Relaxed crystal structures

AlBO3 (Cc), relaxed in r2SCAN:
{"group": "Cc", "cell": {"a": 8.744, "b": 7.995, "c": 4.689, "beta": 108.01}, "sites": [["Al", "4a", 0, 0.9001, 0.25], ["Al", "4a", -0.0145, 0.2941, 0.2649], ["B", "4a", 0.2993, 0.0834, 0.2131], ["O", "4a", 0.1208, 0.0897, 0.1404], ["O", "4a", 0.3818, 0.2293, 0.3658], ["O", "4a", 0.3525, 0.0598, 0.9266], ["B", "4a", 0.6979, 0.9145, 0.682], ["O", "4a", 0.8778, 0.9078, 0.8299], ["O", "4a", 0.6192, 0.7554, 0.6447], ["O", "4a", 0.6429, 0.0384, 0.8519]]}
